Relaxed structures from a DFT study of CF3CO adsorbed on Rh(111) precovered with 6.0 O per nm²

They can include metastable forms and reference structures, such as a clean host or a free molecule. Learned potentials proposed many of the starting structures, and made any amorphous part.

A slab (C2F3O7Rh64), relaxed in rev-vdW-DF2 with the first 32 atoms held:
76
Lattice="10.7803 0 0 -5.3901 9.336 0 0 0 25" pbc="T T F"
Rh 0 1.556 6
Rh 2.695 1.556 6
Rh 5.39 1.556 6
Rh 8.085 1.556 6
Rh -1.347 3.89 6
Rh 1.347 3.89 6
Rh 4.043 3.89 6
Rh 6.738 3.89 6
Rh -2.695 6.224 6
Rh 0 6.224 6
Rh 2.695 6.224 6
Rh 5.39 6.224 6
Rh -4.043 8.558 6
Rh -1.348 8.558 6
Rh 1.348 8.558 6
Rh 4.043 8.558 6
Rh 1.347 0.778 8.2
Rh 4.043 0.778 8.2
Rh 6.738 0.778 8.2
Rh 9.433 0.778 8.2
Rh 0 3.112 8.2
Rh 2.695 3.112 8.2
Rh 5.39 3.112 8.2
Rh 8.085 3.112 8.2
Rh -1.347 5.446 8.2
Rh 1.347 5.446 8.2
Rh 4.043 5.446 8.2
Rh 6.738 5.446 8.2
Rh -2.695 7.78 8.2
Rh 0 7.78 8.2
Rh 2.695 7.78 8.2
Rh 5.39 7.78 8.2
Rh 2.696 0.002 10.345
Rh 6.737 2.327 10.331
Rh -0.011 4.67 10.343
Rh 2.703 4.672 10.341
Rh 2.689 9.331 10.331
Rh 4.043 2.332 10.394
Rh 9.418 2.319 10.412
Rh 1.343 2.355 10.366
Rh 5.396 4.665 10.352
Rh 8.079 4.668 10.379
Rh -4.039 7.006 10.417
Rh -1.351 7.005 10.354
Rh 1.346 6.982 10.435
Rh 4.043 7.005 10.369
Rh 0.003 9.331 10.4
Rh 5.39 9.326 10.379
Rh 1.343 3.878 12.546
Rh 5.314 1.542 12.6
Rh 0.005 1.595 12.565
Rh 2.704 1.612 12.601
Rh -1.329 3.867 12.56
Rh 4.022 3.885 12.572
Rh 6.732 3.88 12.552
Rh 5.353 6.216 12.593
Rh -1.328 8.577 12.605
Rh 1.313 8.552 12.587
Rh 4.013 8.575 12.572
Rh 8.117 1.593 12.715
Rh -2.75 6.195 12.688
Rh 0.044 6.24 12.727
Rh 2.657 6.22 12.73
Rh -4.101 8.553 12.69
O 1.337 0.896 13.846
O 6.598 2.386 13.826
O -2.636 7.83 13.849
O 2.673 9.254 13.84
O -1.368 5.34 13.86
O 4.108 5.387 13.874
C 1.338 5.728 14.32
O 1.35 4.471 14.539
F 0.66 7.746 15.462
C 1.328 6.584 15.626
F 2.591 6.875 15.994
F 0.738 5.905 16.62

A slab (C2F3O7Rh64), relaxed in rev-vdW-DF2 with the first 32 atoms held:
76
Lattice="10.7803 0 0 -5.3901 9.336 0 0 0 25" pbc="T T F"
Rh 0 1.556 6
Rh 2.695 1.556 6
Rh 5.39 1.556 6
Rh 8.085 1.556 6
Rh -1.347 3.89 6
Rh 1.347 3.89 6
Rh 4.043 3.89 6
Rh 6.738 3.89 6
Rh -2.695 6.224 6
Rh 0 6.224 6
Rh 2.695 6.224 6
Rh 5.39 6.224 6
Rh -4.043 8.558 6
Rh -1.348 8.558 6
Rh 1.348 8.558 6
Rh 4.043 8.558 6
Rh 1.347 0.778 8.2
Rh 4.043 0.778 8.2
Rh 6.738 0.778 8.2
Rh 9.433 0.778 8.2
Rh 0 3.112 8.2
Rh 2.695 3.112 8.2
Rh 5.39 3.112 8.2
Rh 8.085 3.112 8.2
Rh -1.347 5.446 8.2
Rh 1.347 5.446 8.2
Rh 4.043 5.446 8.2
Rh 6.738 5.446 8.2
Rh -2.695 7.78 8.2
Rh 0 7.78 8.2
Rh 2.695 7.78 8.2
Rh 5.39 7.78 8.2
Rh 8.086 0 10.342
Rh 1.353 2.337 10.35
Rh 4.043 6.999 10.326
Rh -2.693 9.33 10.35
Rh -0.012 9.332 10.339
Rh 0.001 0.007 10.393
Rh -1.345 2.332 10.407
Rh 4.051 2.324 10.395
Rh 6.737 2.352 10.379
Rh -2.692 4.665 10.353
Rh 0.001 4.682 10.379
Rh 2.698 4.666 10.407
Rh 5.385 4.669 10.351
Rh -1.357 6.998 10.366
Rh 1.349 7.006 10.383
Rh 6.718 6.998 10.413
Rh -2.711 6.251 12.547
Rh 1.336 8.583 12.541
Rh 2.744 1.524 12.613
Rh 5.371 1.518 12.59
Rh 8.056 1.504 12.595
Rh 3.984 3.81 12.577
Rh -1.379 3.86 12.645
Rh 1.349 3.92 12.605
Rh 2.643 6.213 12.597
Rh 0.028 6.275 12.578
Rh -4.019 8.563 12.564
Rh 4.038 8.557 12.565
Rh -0.025 1.545 12.704
Rh 6.745 3.905 12.666
Rh 5.375 6.26 12.715
Rh -1.345 8.493 12.702
O 5.244 4.569 13.831
O 3.899 7.078 13.841
O 1.427 0.717 13.858
O 6.71 0.751 13.863
O 0.056 3.191 13.877
O -2.652 4.799 13.862
C -0.979 7.84 14.488
O -0.318 6.791 14.634
F 3.906 0.518 15.685
C -1.498 8.514 15.793
F -2.768 8.107 16.004
F -0.752 8.164 16.85

A slab (C2F3O7Rh64), relaxed in rev-vdW-DF2 with the first 32 atoms held:
76
Lattice="10.7803 0 0 -5.3901 9.336 0 0 0 25" pbc="T T F"
Rh 0 1.556 6
Rh 2.695 1.556 6
Rh 5.39 1.556 6
Rh 8.085 1.556 6
Rh -1.347 3.89 6
Rh 1.347 3.89 6
Rh 4.043 3.89 6
Rh 6.738 3.89 6
Rh -2.695 6.224 6
Rh 0 6.224 6
Rh 2.695 6.224 6
Rh 5.39 6.224 6
Rh -4.043 8.558 6
Rh -1.348 8.558 6
Rh 1.348 8.558 6
Rh 4.043 8.558 6
Rh 1.347 0.778 8.2
Rh 4.043 0.778 8.2
Rh 6.738 0.778 8.2
Rh 9.433 0.778 8.2
Rh 0 3.112 8.2
Rh 2.695 3.112 8.2
Rh 5.39 3.112 8.2
Rh 8.085 3.112 8.2
Rh -1.347 5.446 8.2
Rh 1.347 5.446 8.2
Rh 4.043 5.446 8.2
Rh 6.738 5.446 8.2
Rh -2.695 7.78 8.2
Rh 0 7.78 8.2
Rh 2.695 7.78 8.2
Rh 5.39 7.78 8.2
Rh 6.738 2.335 10.319
Rh -0.008 4.666 10.34
Rh 2.704 4.664 10.341
Rh -1.353 7.004 10.348
Rh 4.053 2.332 10.385
Rh 9.429 2.337 10.387
Rh 1.347 2.354 10.37
Rh 5.4 4.675 10.377
Rh 8.074 4.675 10.383
Rh -4.042 7.005 10.417
Rh 1.344 6.972 10.415
Rh 4.041 7.003 10.356
Rh -2.699 9.335 10.364
Rh 0.001 9.328 10.388
Rh 2.699 9.329 10.383
Rh 5.391 9.332 10.367
Rh 1.343 8.546 12.529
Rh 5.35 1.534 12.584
Rh 8.117 1.54 12.586
Rh -0.039 1.625 12.593
Rh 2.722 1.622 12.585
Rh -1.331 3.862 12.56
Rh 1.344 3.873 12.557
Rh 4.017 3.86 12.559
Rh 6.737 3.865 12.571
Rh -1.305 8.591 12.59
Rh 3.987 8.587 12.595
Rh -2.71 6.188 12.691
Rh 0.037 6.233 12.707
Rh 2.637 6.229 12.707
Rh 5.387 6.186 12.693
Rh -4.05 8.592 12.767
O 1.343 0.978 13.845
O 6.727 2.295 13.8
O -1.357 5.323 13.867
O 4.031 5.322 13.861
O -2.546 7.813 13.863
O 5.233 7.812 13.864
C 1.336 5.775 14.294
O 1.335 4.525 14.552
F 1.326 8.002 15.238
C 1.338 6.675 15.556
F 0.253 6.428 16.305
F 2.437 6.444 16.29

A slab (C2F3O7Rh64), relaxed in rev-vdW-DF2 with the first 32 atoms held:
76
Lattice="10.7803 0 0 -5.3901 9.336 0 0 0 25" pbc="T T F"
Rh 0 1.556 6
Rh 2.695 1.556 6
Rh 5.39 1.556 6
Rh 8.085 1.556 6
Rh -1.347 3.89 6
Rh 1.347 3.89 6
Rh 4.043 3.89 6
Rh 6.738 3.89 6
Rh -2.695 6.224 6
Rh 0 6.224 6
Rh 2.695 6.224 6
Rh 5.39 6.224 6
Rh -4.043 8.558 6
Rh -1.348 8.558 6
Rh 1.348 8.558 6
Rh 4.043 8.558 6
Rh 1.347 0.778 8.2
Rh 4.043 0.778 8.2
Rh 6.738 0.778 8.2
Rh 9.433 0.778 8.2
Rh 0 3.112 8.2
Rh 2.695 3.112 8.2
Rh 5.39 3.112 8.2
Rh 8.085 3.112 8.2
Rh -1.347 5.446 8.2
Rh 1.347 5.446 8.2
Rh 4.043 5.446 8.2
Rh 6.738 5.446 8.2
Rh -2.695 7.78 8.2
Rh 0 7.78 8.2
Rh 2.695 7.78 8.2
Rh 5.39 7.78 8.2
Rh -1.342 2.329 10.346
Rh 1.341 2.331 10.348
Rh 1.345 7.009 10.332
Rh 2.697 0.001 10.388
Rh 4.047 2.328 10.355
Rh 6.742 2.336 10.37
Rh -2.692 4.681 10.376
Rh 0.004 4.666 10.393
Rh 2.697 4.678 10.359
Rh 5.388 4.665 10.387
Rh -4.045 7.005 10.35
Rh -1.347 6.999 10.401
Rh 4.045 7.003 10.372
Rh -0.006 9.324 10.36
Rh 2.687 9.329 10.419
Rh 5.399 9.316 10.376
Rh -0.004 1.563 12.538
Rh 8.103 1.577 12.549
Rh 5.392 1.549 12.554
Rh 2.678 1.616 12.556
Rh -1.315 3.921 12.616
Rh 1.325 3.873 12.589
Rh 4.004 3.878 12.607
Rh 0.01 6.165 12.584
Rh 5.317 6.183 12.57
Rh 2.72 6.27 12.566
Rh 4.085 8.58 12.608
Rh 6.697 3.842 12.677
Rh -2.705 6.267 12.703
Rh -4.089 8.604 12.714
Rh -1.378 8.588 12.659
Rh 1.376 8.588 12.722
O 8.176 3.061 13.846
O 6.632 5.445 13.84
O 1.339 6.883 13.84
O 5.373 0.122 13.88
O 2.662 3.12 13.865
O -2.705 7.844 13.925
C 5.201 9.074 14.281
O -0.082 0.997 14.513
F 4.832 6.955 15.386
C 5.097 8.259 15.6
F -4.538 8.349 16.299
F 4.094 8.765 16.346

A slab (C2F3O7Rh64), relaxed in rev-vdW-DF2 with the first 32 atoms held:
76
Lattice="10.7803 0 0 -5.3901 9.336 0 0 0 25" pbc="T T F"
Rh 0 1.556 6
Rh 2.695 1.556 6
Rh 5.39 1.556 6
Rh 8.085 1.556 6
Rh -1.347 3.89 6
Rh 1.347 3.89 6
Rh 4.043 3.89 6
Rh 6.738 3.89 6
Rh -2.695 6.224 6
Rh 0 6.224 6
Rh 2.695 6.224 6
Rh 5.39 6.224 6
Rh -4.043 8.558 6
Rh -1.348 8.558 6
Rh 1.348 8.558 6
Rh 4.043 8.558 6
Rh 1.347 0.778 8.2
Rh 4.043 0.778 8.2
Rh 6.738 0.778 8.2
Rh 9.433 0.778 8.2
Rh 0 3.112 8.2
Rh 2.695 3.112 8.2
Rh 5.39 3.112 8.2
Rh 8.085 3.112 8.2
Rh -1.347 5.446 8.2
Rh 1.347 5.446 8.2
Rh 4.043 5.446 8.2
Rh 6.738 5.446 8.2
Rh -2.695 7.78 8.2
Rh 0 7.78 8.2
Rh 2.695 7.78 8.2
Rh 5.39 7.78 8.2
Rh 2.703 4.667 10.347
Rh -1.349 6.999 10.345
Rh 2.689 9.333 10.315
Rh 5.388 9.327 10.349
Rh 4.04 2.34 10.389
Rh 6.74 2.332 10.351
Rh 9.422 2.319 10.422
Rh 1.343 2.352 10.369
Rh -2.692 4.666 10.352
Rh -0.016 4.682 10.364
Rh 5.405 4.662 10.363
Rh -4.031 6.992 10.432
Rh 1.36 6.983 10.421
Rh 4.046 6.998 10.364
Rh -2.696 9.33 10.353
Rh 0.01 9.327 10.387
Rh 1.305 3.886 12.544
Rh 0.032 1.57 12.584
Rh 2.708 1.561 12.604
Rh 5.304 1.554 12.577
Rh -1.308 3.865 12.582
Rh 4.014 3.889 12.584
Rh 5.344 6.264 12.596
Rh -4.11 8.568 12.598
Rh -1.329 8.587 12.578
Rh 1.371 8.575 12.556
Rh 4.021 8.571 12.572
Rh 8.107 1.56 12.713
Rh 6.737 3.908 12.653
Rh 2.651 6.208 12.746
Rh -2.74 6.268 12.689
Rh 0.034 6.252 12.708
O 6.58 2.296 13.833
O -2.602 4.64 13.834
O 1.35 0.791 13.86
O 4.112 5.402 13.878
O -1.369 7.139 13.869
O 2.726 9.255 13.854
C 1.28 5.72 14.315
O 1.283 4.459 14.536
F 0.947 7.839 15.444
C 1.257 6.544 15.637
F 2.468 6.484 16.225
F 0.345 6.019 16.475
